Relaxed structures from a DFT study of interstitial H in amorphous In-Ga-Zn oxide (In:Ga:Zn = 4:1:1)

They can include metastable forms and reference structures, such as a clean host or a free molecule. Learned potentials proposed many of the starting structures, and made any amorphous part.

A periodic cell (Ga12HIn48O102Zn12, charge -1), relaxed in r2SCAN:
175
Lattice="13.2307 0 0 0 13.2307 0 0 0 13.2307" pbc="T T T"
Ga 2.605 9.938 0.143
O 12.27 1.849 0.202
Ga 10.654 2.82 0.235
O 0.797 9.63 0.261
In 7.306 8.79 0.423
O 6.398 12.395 0.425
In 8.033 0.458 0.604
O 3.579 2.064 0.598
In 9.457 6.052 0.612
O 11.01 4.536 0.688
Ga 12.748 8.267 0.853
In 4.677 5.866 0.971
In 12.913 11.292 0.958
In 7.382 3.578 1.057
O 11.516 9.698 1.07
O 8.732 10.152 1.15
O 1.074 12.882 1.195
O 9.201 2.255 1.299
In 1.998 3.359 1.353
O 11.176 7.076 1.41
O 3.71 12.903 1.516
O 11.404 12.696 1.557
O 3.366 10.342 1.741
Zn 5.138 11.59 1.694
O 0.466 5.046 1.92
O 8.364 7.549 1.925
O 6.392 1.9 2.021
In 12.825 1.003 2.086
Ga 4.653 1.139 2.085
O 3.28 4.742 2.137
O 6.149 9.873 2.087
O 8.619 4.827 2.227
O 3.643 7.306 2.182
In 10.071 8.776 2.302
Zn 1.958 6.349 2.385
O 0.462 7.69 2.409
O 5.996 5.19 2.556
Zn 2.266 11.817 2.569
O 8.393 12.941 2.682
O 1.086 2.215 2.824
H 11.438 2.584 2.941
In 7.71 10.952 2.922
In 4.486 8.963 2.967
O 0.404 10.851 3.082
In 12.139 6.171 3.15
In 9.933 3.513 3.258
In 10.394 12.41 3.318
O 5.61 12.874 3.32
O 3.894 2.169 3.401
In 7.508 6.389 3.435
In 4.782 3.995 3.716
O 9.687 10.421 3.704
In 7.169 1.086 3.926
O 11.427 8.164 3.885
In 0.105 9.038 4.003
O 12.169 0.23 4.055
O 10.586 5.263 4.219
O 5.916 7.876 4.342
O 1.992 12.683 4.268
O 3.899 10.272 4.447
In 2.332 1.423 4.455
O 8.685 2.452 4.578
O 0.233 5.689 4.771
O 8.667 7.8 4.854
O 6.067 2.736 4.996
O 6.939 10.813 4.96
In 0.194 11.963 4.962
In 5.052 11.966 5.13
Zn 0.035 3.857 5.175
O 3.937 5.164 5.175
O 7.606 5.285 5.188
Zn 4.637 6.847 5.2
O 1.584 8.142 5.183
O 9.742 12.917 5.242
In 10.4 9.185 5.442
O 12.302 10.206 5.628
O 1.369 2.618 5.762
Ga 7.684 3.544 5.774
In 7.164 8.882 5.824
O 6.707 0.15 5.935
In 11.245 0.973 5.867
In 9.482 6.048 5.938
O 3.837 0.364 5.975
O 11.81 2.958 5.973
Ga 1.005 6.656 6.131
In 2.959 9.475 6.118
In 8.267 12.01 6.319
O 1.536 10.937 6.613
In 5.349 1.686 6.746
O 10.743 7.504 6.694
O 8.895 9.986 6.698
O 3.803 7.679 6.758
O 12.668 12.87 6.789
O 9.342 4.156 6.949
Zn 3.66 4.875 7.019
O 4.413 10.943 6.987
O 1.661 5.171 7.142
In 2.757 12.437 7.39
O 3.885 3.019 7.538
O 6.895 3.383 7.511
Zn 12.929 10.79 7.512
In 1.751 2.844 7.743
O 10.475 1.354 7.797
O 0.423 7.35 7.782
O 6.388 8.68 7.821
In 11.121 3.36 7.917
O 8.181 6.318 8.009
O 1.93 0.868 8.386
In 11.732 7.765 8.417
O 8.784 12.124 8.367
Ga 8.155 4.52 8.463
O 12.171 5.23 8.611
In 4.724 7.372 8.589
O 11.504 9.879 8.625
Zn 9.538 10.322 8.561
In 12.928 0.373 8.768
O 5.301 1.056 8.774
O 4.341 5.38 8.802
Ga 0.81 5.668 8.768
In 5.058 10.589 8.911
O 12.822 2.394 9.038
Zn 5.381 3.5 8.995
Ga 7.603 7.745 8.955
Ga 9.707 0.33 9.096
O 0.421 11.744 9.198
O 3.404 11.961 9.375
Zn 6.819 0.144 9.492
O 1.596 3.956 9.524
O 9.752 4.133 9.614
O 8.849 8.858 9.626
O 8.306 1.242 9.816
O 4.111 8.954 9.778
In 3.471 0.942 9.93
O 11.201 12.971 10.025
O 7.024 4.186 10.052
O 6.318 11.644 10.1
Ga 11.161 5.207 10.206
O 1.742 6.437 10.169
O 6.345 7.178 10.216
O 10.98 7.058 10.283
Zn 2.011 11.041 10.363
O 0.755 9.583 10.471
In 12.24 10.8 10.527
O 4.189 3.002 10.58
In 3.125 4.866 10.66
In 0.491 2.849 11.019
In 8.47 2.916 11.089
Ga 9.837 8.316 11.108
O 1.695 1.127 11.263
O 12.256 4.362 11.361
In 1.311 7.949 11.467
O 10.638 9.886 11.517
In 4.864 8.118 11.648
O 4.458 0.403 11.733
In 6.586 5.571 11.677
O 10.256 2.172 11.798
O 4.324 6.003 11.842
In 5.382 11.735 11.98
In 11.2 0.301 12.173
O 2.997 11.35 12.191
O 12.55 11.98 12.22
In 5.09 2.35 12.37
O 5.903 9.754 12.356
O 7.167 1.986 12.534
O 8.36 4.694 12.542
O 8.86 7.624 12.457
O 1.477 3.991 12.594
O 3.022 8.363 12.556
O 13.122 7.112 12.687
O 9.412 12.624 12.7
In 2.561 0.188 12.986
Zn 9.989 10.83 13.076
O 5.683 4.213 13.181
In 12.924 5.117 13.207
O 6.131 7.102 13.226

A periodic cell (Ga12HIn48O102Zn12, charge -1), relaxed in HSE06:
175
Lattice="13.2307 0 0 0 13.2307 0 0 0 13.2307" pbc="T T T"
In 12.9 5.094 0.003
Ga 2.623 9.943 0.139
O 12.184 1.778 0.257
Ga 10.617 2.796 0.266
O 0.824 9.623 0.292
In 7.312 8.779 0.417
O 6.387 12.407 0.429
In 8.015 0.461 0.606
O 3.577 2.075 0.601
In 9.453 6.041 0.618
O 10.984 4.52 0.657
Ga 12.774 8.245 0.865
In 7.37 3.572 1.047
In 4.697 5.876 0.987
In 12.913 11.264 0.958
O 11.537 9.66 1.062
O 8.741 10.125 1.14
O 1.067 12.86 1.168
O 9.147 2.241 1.298
In 1.987 3.354 1.392
O 11.182 7.049 1.415
O 3.696 12.928 1.525
O 11.413 12.628 1.61
O 3.388 10.356 1.733
Zn 5.138 11.623 1.72
O 8.371 7.54 1.929
O 6.361 1.923 2.041
O 0.439 5.058 1.955
In 12.82 0.949 2.087
Ga 4.627 1.166 2.095
O 3.272 4.761 2.112
O 6.161 9.889 2.083
O 8.603 4.816 2.22
O 3.656 7.326 2.166
In 10.086 8.762 2.283
Zn 1.96 6.357 2.37
O 0.466 7.692 2.431
O 5.986 5.204 2.577
Zn 2.258 11.824 2.566
O 8.37 12.925 2.695
O 1.059 2.186 2.814
H 11.377 2.594 2.95
In 4.505 8.976 2.95
In 7.733 10.928 2.912
O 0.418 10.843 3.095
In 12.137 6.17 3.166
In 9.9 3.528 3.285
In 10.375 12.409 3.339
O 5.576 12.904 3.34
O 3.852 2.203 3.399
In 7.516 6.385 3.437
In 4.779 4 3.716
O 9.69 10.409 3.69
In 7.145 1.088 3.92
O 11.428 8.172 3.874
In 0.099 9.041 4.005
O 12.16 0.225 4.067
O 10.574 5.271 4.22
O 5.931 7.885 4.32
O 1.961 12.706 4.265
In 2.302 1.434 4.447
O 3.925 10.266 4.449
O 8.644 2.454 4.568
O 0.19 5.708 4.814
O 8.672 7.786 4.858
O 6.951 10.816 4.949
O 6.041 2.733 5.007
In 0.184 11.958 4.958
In 5.065 11.96 5.136
Zn 0.037 3.87 5.205
O 3.964 5.186 5.156
O 7.621 5.277 5.183
Zn 4.641 6.879 5.196
O 1.553 8.168 5.216
O 9.747 12.928 5.254
In 10.401 9.175 5.428
O 12.293 10.215 5.621
O 1.41 2.657 5.768
Ga 7.668 3.541 5.774
In 7.183 8.886 5.793
O 6.702 0.142 5.934
In 11.263 0.959 5.88
In 9.484 6.037 5.945
O 3.833 0.345 5.972
O 11.833 2.931 5.993
In 2.955 9.497 6.103
Ga 0.977 6.679 6.152
In 8.271 12.015 6.308
O 1.542 10.947 6.618
In 5.322 1.67 6.726
O 10.731 7.508 6.692
O 3.817 7.726 6.739
O 8.91 10.003 6.67
O 12.687 12.871 6.797
O 9.364 4.141 6.943
Zn 3.648 4.863 6.984
O 4.413 10.953 6.996
O 1.666 5.206 7.148
In 2.747 12.447 7.383
O 3.887 3.021 7.531
O 6.922 3.368 7.513
Zn 12.925 10.8 7.513
O 10.516 1.343 7.814
In 1.758 2.83 7.754
O 0.38 7.347 7.803
O 6.444 8.611 7.764
In 11.136 3.35 7.918
O 8.236 6.285 8.019
O 8.788 12.131 8.349
O 1.945 0.867 8.39
In 11.697 7.774 8.417
Ga 8.187 4.494 8.463
In 4.78 7.404 8.535
Zn 9.533 10.319 8.544
O 12.18 5.197 8.61
O 11.507 9.879 8.629
O 4.399 5.416 8.727
In 12.913 0.373 8.779
O 5.296 1.083 8.766
Ga 0.799 5.674 8.767
Ga 7.635 7.713 8.935
In 5.007 10.64 8.929
O 12.869 2.388 9.038
Zn 5.426 3.441 8.976
Ga 9.703 0.332 9.094
O 0.394 11.751 9.225
O 3.373 11.975 9.369
Zn 6.809 0.166 9.495
O 1.636 3.967 9.516
O 9.771 4.111 9.613
O 8.87 8.835 9.604
O 4.169 8.951 9.748
O 8.309 1.24 9.823
In 3.473 0.946 9.938
O 11.192 12.989 10.035
O 7.045 4.175 10.053
O 6.281 11.671 10.101
Ga 11.174 5.191 10.202
O 1.75 6.438 10.157
O 6.377 7.174 10.203
O 10.98 7.043 10.272
Zn 1.985 11.069 10.391
In 3.227 4.926 10.506
O 0.753 9.589 10.522
In 12.232 10.781 10.54
O 4.205 3.02 10.568
In 0.542 2.881 11.011
In 8.461 2.911 11.102
Ga 9.834 8.301 11.104
O 1.717 1.139 11.27
O 12.284 4.369 11.352
In 1.324 7.933 11.467
O 10.621 9.877 11.503
In 4.892 8.123 11.624
O 4.465 0.417 11.731
In 6.584 5.57 11.668
O 10.232 2.174 11.817
O 4.354 6.012 11.783
In 5.389 11.742 11.994
In 11.173 0.302 12.168
O 3.01 11.367 12.199
O 12.479 11.95 12.239
O 5.921 9.756 12.345
In 5.068 2.375 12.372
O 7.138 1.993 12.537
O 8.337 4.698 12.548
O 8.873 7.614 12.462
O 3.044 8.394 12.507
O 1.375 3.905 12.689
O 13.179 7.085 12.718
O 9.404 12.634 12.731
In 2.572 0.2 12.992
Zn 9.99 10.832 13.066
O 5.675 4.229 13.188
O 6.124 7.108 13.217

A periodic cell (Ga12HIn48O102Zn12, charge -1), relaxed in r2SCAN:
175
Lattice="13.2307 0 0 0 13.2307 0 0 0 13.2307" pbc="T T T"
Ga 2.565 9.951 0.134
O 0.756 9.698 0.263
In 7.27 8.819 0.397
O 6.418 12.412 0.407
In 8.051 0.505 0.512
O 10.902 4.652 0.504
In 9.39 6.104 0.544
O 3.436 2.083 0.598
Ga 10.621 2.838 0.616
Ga 12.718 8.334 0.838
In 4.653 5.893 0.967
In 12.882 11.368 0.964
In 7.326 3.659 1.11
O 11.486 9.772 1.068
O 8.711 10.147 1.126
O 1.059 12.945 1.242
O 8.921 2.298 1.372
In 1.942 3.424 1.431
O 11.139 7.14 1.379
O 11.397 12.836 1.48
O 3.695 12.906 1.472
O 3.348 10.36 1.722
Zn 5.15 11.636 1.678
O 0.419 5.097 1.895
O 8.334 7.515 1.929
H 8.557 4.894 1.959
In 12.835 1.123 2.066
Ga 4.536 1.177 2.084
O 6.199 2.038 2.073
O 6.135 9.892 2.088
O 3.277 4.787 2.17
O 3.635 7.325 2.187
In 10.048 8.804 2.28
O 11.369 2.609 2.359
Zn 1.922 6.411 2.357
O 0.418 7.718 2.396
O 6.076 5.186 2.541
Zn 2.256 11.815 2.56
O 8.345 12.973 2.649
In 7.708 10.983 2.901
O 0.991 2.405 3.027
In 4.448 9.005 2.954
In 12.06 6.195 3.122
O 0.403 10.828 3.077
In 10.378 12.493 3.24
O 5.533 12.906 3.321
O 3.761 2.211 3.384
In 7.374 6.575 3.503
In 4.766 3.994 3.678
O 9.693 10.472 3.658
In 10.215 3.376 3.849
In 7.093 1.122 3.858
O 11.376 8.177 3.888
O 12.197 0.182 4.032
In 0.079 9.019 4.023
O 10.312 5.416 4.055
O 2.016 12.654 4.269
O 5.836 7.926 4.377
O 3.842 10.259 4.463
In 2.382 1.37 4.585
O 8.545 2.488 4.608
Zn 0.164 3.567 4.613
O 0.091 5.533 4.74
O 8.563 7.903 4.87
O 6.919 10.868 4.938
In 0.206 11.932 4.943
O 5.965 2.751 5.004
In 5.022 11.96 5.128
O 3.926 5.14 5.176
O 7.51 5.347 5.162
Zn 4.578 6.84 5.22
O 1.529 8.027 5.187
O 9.743 12.932 5.182
O 11.618 2.938 5.446
In 10.359 9.267 5.421
O 12.294 10.198 5.629
Ga 7.547 3.604 5.749
O 1.257 2.511 5.782
O 6.68 0.186 5.92
In 11.314 0.87 5.879
In 7.087 8.993 5.872
O 3.834 0.345 6.014
In 9.349 6.165 5.957
Ga 0.886 6.508 6.093
In 2.904 9.418 6.119
In 8.272 12.11 6.323
O 1.522 10.899 6.629
O 10.658 7.582 6.679
O 8.862 10.072 6.698
In 5.336 1.688 6.784
O 3.81 7.682 6.784
O 12.688 12.812 6.818
O 9.344 4.256 6.879
Zn 3.633 4.835 7.024
O 4.408 10.915 6.982
O 1.627 5.106 7.167
In 2.759 12.385 7.418
O 6.891 3.416 7.497
Zn 12.909 10.8 7.527
O 10.275 1.492 7.585
O 3.826 2.984 7.56
In 11.143 3.423 7.6
O 0.351 7.264 7.74
In 1.643 2.856 7.753
O 6.353 8.733 7.859
O 8.127 6.322 8.007
O 1.969 0.85 8.384
O 12.83 2.413 8.377
In 11.693 7.758 8.391
O 8.885 12.211 8.358
Ga 8.149 4.507 8.479
O 12.083 5.206 8.523
In 4.661 7.345 8.637
O 11.506 9.884 8.642
Zn 9.541 10.373 8.562
In 13.047 0.416 8.79
O 5.35 1.125 8.827
O 4.283 5.351 8.817
Ga 0.732 5.585 8.781
In 5.096 10.572 8.904
Ga 9.756 0.491 9.025
Zn 5.34 3.503 9.035
Ga 7.573 7.762 8.959
O 0.426 11.744 9.229
O 3.445 11.956 9.385
Zn 6.873 0.205 9.554
O 1.444 3.863 9.641
O 9.695 4.087 9.613
O 8.842 8.875 9.595
O 4.08 8.971 9.787
In 3.478 0.972 9.919
O 8.36 1.303 9.864
O 11.28 0.068 9.991
O 6.981 4.179 10.04
Ga 11.121 5.14 10.144
O 1.71 6.42 10.116
O 6.333 11.685 10.084
O 10.932 7.013 10.243
O 6.306 7.197 10.207
Zn 2.049 11.025 10.355
O 0.796 9.561 10.455
O 4.135 3.006 10.619
In 12.294 10.755 10.558
In 3.006 4.82 10.715
Ga 9.834 8.311 11.069
O 1.662 1.09 11.222
In 8.486 2.963 11.175
O 12.312 4.399 11.279
In 0.464 2.792 11.387
In 1.314 7.909 11.439
O 10.658 9.866 11.496
In 6.477 5.549 11.633
O 4.408 0.413 11.75
In 4.823 8.139 11.655
O 4.272 6.016 11.805
In 5.381 11.774 11.962
O 10.155 2.203 12.146
In 11.213 0.392 12.175
O 2.964 11.353 12.185
O 12.507 12.003 12.201
O 5.867 9.784 12.337
In 5.026 2.359 12.414
O 8.834 7.692 12.442
O 7.077 1.989 12.489
O 8.242 4.755 12.52
O 2.981 8.355 12.581
O 9.428 12.621 12.648
O 1.527 4.139 12.656
O 13.089 7.174 12.673
In 2.51 0.179 12.967
Zn 9.986 10.838 13.039
O 12.552 1.95 13.171
O 5.608 4.229 13.207
In 12.841 5.182 13.178
O 6.086 7.133 13.216

A periodic cell (Ga12HIn48O102Zn12, charge -1), relaxed in HSE06:
175
Lattice="13.2307 0 0 0 13.2307 0 0 0 13.2307" pbc="T T T"
In 12.824 5.176 -0.001
Ga 2.579 9.958 0.133
O 0.774 9.707 0.289
In 7.273 8.809 0.39
O 6.4 12.432 0.401
In 8.039 0.503 0.494
O 10.882 4.633 0.493
O 3.449 2.095 0.606
Ga 10.595 2.819 0.606
In 9.385 6.089 0.552
Ga 12.744 8.329 0.856
In 4.675 5.901 0.998
In 12.876 11.362 0.958
In 7.313 3.648 1.087
O 11.505 9.749 1.07
O 8.718 10.123 1.114
O 1.044 12.941 1.22
O 8.886 2.28 1.344
O 11.145 7.119 1.387
In 1.95 3.422 1.487
O 11.398 12.793 1.515
O 3.682 12.932 1.496
O 3.363 10.376 1.718
Zn 5.151 11.669 1.699
O 8.338 7.506 1.935
H 8.536 4.883 1.954
O 0.387 5.115 1.96
In 12.803 1.109 2.05
Ga 4.527 1.204 2.093
O 6.183 2.067 2.104
O 6.145 9.91 2.084
O 3.275 4.807 2.172
O 3.648 7.345 2.185
In 10.06 8.791 2.261
O 11.321 2.57 2.353
Zn 1.924 6.419 2.364
O 0.428 7.734 2.418
O 6.069 5.197 2.558
Zn 2.237 11.823 2.557
O 8.332 12.953 2.651
In 4.464 9.023 2.941
In 7.729 10.961 2.894
O 0.963 2.379 3.016
In 12.066 6.205 3.145
O 0.405 10.823 3.091
In 10.365 12.483 3.249
O 5.521 12.931 3.339
O 3.735 2.24 3.382
In 7.378 6.573 3.507
O 9.695 10.457 3.645
In 4.777 3.994 3.684
In 7.095 1.119 3.851
In 10.227 3.368 3.862
O 11.378 8.185 3.882
O 12.179 0.17 4.043
In 0.073 9.026 4.033
O 10.337 5.396 4.066
O 1.985 12.667 4.273
O 5.857 7.934 4.359
O 3.87 10.255 4.47
In 2.367 1.368 4.567
O 8.542 2.491 4.592
Zn 0.17 3.583 4.635
O 0.071 5.551 4.783
O 8.57 7.888 4.876
O 6.931 10.865 4.931
In 0.188 11.931 4.939
O 5.964 2.743 5.012
O 7.539 5.334 5.149
In 5.042 11.958 5.131
O 3.975 5.16 5.167
Zn 4.582 6.875 5.222
O 1.498 8.055 5.23
O 9.732 12.934 5.179
O 11.629 2.911 5.438
In 10.36 9.256 5.412
O 12.286 10.203 5.627
Ga 7.549 3.596 5.743
O 1.342 2.578 5.767
O 6.679 0.174 5.921
In 11.305 0.853 5.88
In 7.107 8.993 5.852
O 3.829 0.336 6.002
In 9.361 6.151 5.951
Ga 0.866 6.526 6.124
In 2.901 9.443 6.109
In 8.275 12.107 6.317
O 1.531 10.915 6.641
O 10.65 7.579 6.676
O 8.877 10.079 6.678
In 5.317 1.673 6.763
O 3.82 7.727 6.773
O 12.684 12.81 6.817
O 9.378 4.256 6.88
Zn 3.622 4.823 6.993
O 4.413 10.935 6.988
O 1.633 5.128 7.187
In 2.763 12.4 7.41
O 6.924 3.409 7.494
Zn 12.907 10.803 7.531
O 10.282 1.497 7.574
O 3.836 2.987 7.559
In 11.164 3.412 7.578
In 1.653 2.85 7.758
O 0.303 7.245 7.769
O 6.388 8.698 7.821
O 8.153 6.306 8.002
O 12.852 2.394 8.308
O 8.898 12.215 8.34
O 1.971 0.848 8.395
In 11.654 7.752 8.397
Ga 8.175 4.501 8.477
O 12.084 5.158 8.539
In 4.714 7.374 8.595
O 11.514 9.87 8.65
Zn 9.546 10.369 8.551
In 13.036 0.414 8.779
O 5.332 1.13 8.807
O 4.322 5.386 8.758
Ga 0.712 5.572 8.791
Ga 7.595 7.746 8.941
In 5.061 10.604 8.911
Ga 9.742 0.51 9.012
Zn 5.385 3.458 9.007
O 0.389 11.748 9.26
O 3.42 11.965 9.377
Zn 6.852 0.217 9.553
O 9.688 4.084 9.634
O 8.863 8.852 9.58
O 1.463 3.856 9.65
O 4.125 8.968 9.765
In 3.471 0.977 9.928
O 8.346 1.303 9.861
O 11.275 0.141 9.978
O 6.984 4.181 10.037
O 1.697 6.41 10.115
O 6.298 11.699 10.085
Ga 11.13 5.109 10.158
O 10.931 6.989 10.239
O 6.33 7.199 10.193
Zn 2.03 11.05 10.375
In 3.098 4.864 10.546
O 0.812 9.557 10.501
O 4.148 3.013 10.598
In 12.3 10.705 10.576
Ga 9.829 8.285 11.069
In 8.463 2.965 11.175
O 1.676 1.112 11.255
O 12.327 4.396 11.303
In 0.489 2.808 11.442
In 1.329 7.885 11.447
O 10.651 9.838 11.49
In 6.469 5.552 11.624
In 4.84 8.142 11.637
O 4.409 0.425 11.745
O 4.292 6.023 11.737
In 5.379 11.776 11.97
In 11.187 0.398 12.141
O 10.114 2.198 12.138
O 2.975 11.371 12.195
O 12.422 11.967 12.206
O 5.877 9.784 12.331
In 5.002 2.384 12.409
O 8.838 7.674 12.448
O 7.045 2 12.488
O 8.216 4.759 12.522
O 2.998 8.381 12.548
O 13.139 7.156 12.712
O 9.422 12.627 12.658
O 1.438 4.093 12.784
In 2.527 0.191 12.984
Zn 9.995 10.84 13.027
O 12.49 1.9 13.165
O 5.592 4.247 13.212
O 6.068 7.139 13.209

A periodic cell (Ga12HIn48O102Zn12, charge -1), relaxed in r2SCAN:
175
Lattice="13.2307 0 0 0 13.2307 0 0 0 13.2307" pbc="T T T"
Ga 2.634 9.811 0.087
In 8.133 0.286 0.183
O 6.44 12.352 0.226
O 0.837 9.503 0.281
O 11.069 4.46 0.363
In 7.294 8.69 0.425
Ga 10.948 2.658 0.544
O 3.572 1.963 0.601
In 9.54 5.952 0.583
Ga 12.748 8.162 0.902
In 13.002 11.236 0.95
In 7.144 3.743 1.105
O 11.568 9.656 1.088
O 8.727 10.066 1.06
O 1.273 12.683 1.134
In 4.722 5.975 1.203
O 11.749 12.937 1.342
In 2.019 3.213 1.393
O 11.17 7.007 1.51
Zn 5.244 11.533 1.524
O 3.83 12.831 1.521
O 3.483 10.283 1.592
O 0.712 4.919 1.698
O 8.386 7.416 1.91
O 8.797 4.53 2.145
O 3.349 4.69 2.095
Ga 4.553 1.137 2.215
O 6.216 9.897 2.177
In 0.284 0.98 2.307
O 10.529 2.06 2.251
O 6.097 2.302 2.275
In 10.036 8.786 2.279
Zn 1.958 6.318 2.433
O 3.654 7.313 2.436
O 8.351 13.118 2.359
H 12.887 4.298 2.534
O 0.402 7.582 2.486
O 6.164 5.213 2.567
Zn 2.466 11.752 2.707
In 7.86 11.056 2.838
In 10.407 13.196 2.907
In 4.443 9.103 3.027
O 0.552 10.864 3.092
O 12.195 4.185 3.279
O 5.641 13.099 3.33
O 3.539 2.231 3.363
In 7.947 6.108 3.471
In 11.921 6.312 3.483
In 4.823 3.916 3.624
O 9.705 10.472 3.604
In 10.142 3.578 3.683
In 7.172 1.219 3.912
O 11.374 8.29 3.91
O 1.693 13.224 3.94
O 12.204 0.328 3.995
In 0.108 9.077 4.006
O 3.629 10.7 4.217
O 10.013 5.623 4.322
O 8.534 2.634 4.63
O 8.392 7.904 4.897
O 6.988 10.985 4.855
In 0.216 12.042 4.895
O 9.628 13.177 4.941
In 2.564 1.55 5.034
O 3.89 5.164 4.998
O 0.115 5.881 5.034
O 5.149 8.495 4.982
O 5.941 2.759 5.066
Zn 13.089 3.959 5.099
O 1.625 8.22 5.107
In 5.124 11.999 5.063
O 7.306 5.402 5.336
Zn 4.49 6.824 5.377
In 10.319 9.362 5.379
O 11.372 3.054 5.641
O 12.289 10.268 5.578
O 0.845 2.455 5.748
In 11.248 0.961 5.827
In 7.029 9.113 5.849
Ga 7.517 3.646 5.85
In 3.092 9.46 5.947
O 3.869 0.177 6.024
O 6.715 0.227 5.967
In 9.129 6.281 6.229
Ga 1.239 6.76 6.249
In 8.364 12.206 6.248
O 1.553 10.969 6.421
O 8.88 10.196 6.65
O 10.55 7.698 6.707
In 5.347 1.667 6.796
O 3.451 2.69 6.764
Zn 3.628 4.615 6.79
O 12.6 12.865 6.774
O 3.252 7.476 6.939
O 4.443 10.83 6.886
O 9.217 4.266 7.039
O 1.646 5.068 7.164
Zn 12.929 10.786 7.411
In 2.76 12.286 7.44
O 6.839 3.329 7.595
O 10.279 1.399 7.686
In 1.476 2.812 7.707
In 11.015 3.358 7.748
O 0.395 7.284 7.87
O 6.434 8.879 7.851
O 8.079 6.315 8.171
O 1.942 0.813 8.328
In 11.702 7.819 8.34
O 4.436 5.058 8.442
O 8.786 12.249 8.362
O 12.08 5.125 8.454
Zn 9.491 10.384 8.532
Ga 8.107 4.483 8.588
O 11.5 9.934 8.583
In 12.994 0.292 8.771
O 5.311 1.188 8.827
O 12.774 2.343 8.807
Ga 0.722 5.53 8.75
In 5.154 10.36 8.783
In 3.778 6.942 8.929
Ga 7.466 7.832 8.987
Ga 9.73 0.421 9.14
Zn 5.43 3.504 9.137
O 0.491 11.64 9.113
O 3.499 11.869 9.346
Zn 6.859 0.132 9.442
O 1.532 3.849 9.548
O 8.866 8.88 9.557
O 9.735 4.008 9.746
O 4.034 8.863 9.733
In 3.442 0.888 9.908
O 1.862 6.397 10.023
O 6.3 11.607 9.96
O 8.337 1.198 10.076
Ga 11.155 5.162 10.106
O 10.934 6.992 10.149
O 11.266 13.17 10.056
O 7.048 4.113 10.153
Zn 2.122 10.89 10.298
O 0.855 9.456 10.397
O 6.59 7.355 10.486
In 12.342 10.645 10.483
O 4.157 2.939 10.592
In 2.928 4.625 10.949
In 0.379 2.678 11.049
O 4.378 6.078 11.034
Ga 9.791 8.218 11.022
O 12.47 4.499 11.132
O 1.719 1.019 11.212
In 8.517 2.933 11.317
In 1.316 7.841 11.46
O 10.808 9.646 11.479
In 6.506 5.597 11.624
In 4.889 8.144 11.575
O 4.472 0.358 11.692
In 5.354 11.657 11.822
O 3.066 11.207 12.11
O 12.671 11.812 12.146
In 11.334 0.159 12.275
In 5.035 2.326 12.404
O 5.887 9.738 12.407
O 1.613 3.944 12.47
O 8.921 7.575 12.478
O 8.22 4.704 12.619
O 3.042 8.165 12.572
O 9.573 12.319 12.572
O 9.694 1.806 12.7
O 12.394 1.961 12.715
O 13.1 7.066 12.671
O 7.076 2.07 12.783
In 2.643 0.068 12.941
Zn 10.113 10.551 13.008
O 5.441 4.343 13.084
In 13.004 5.051 13.081
O 5.967 7.092 13.221
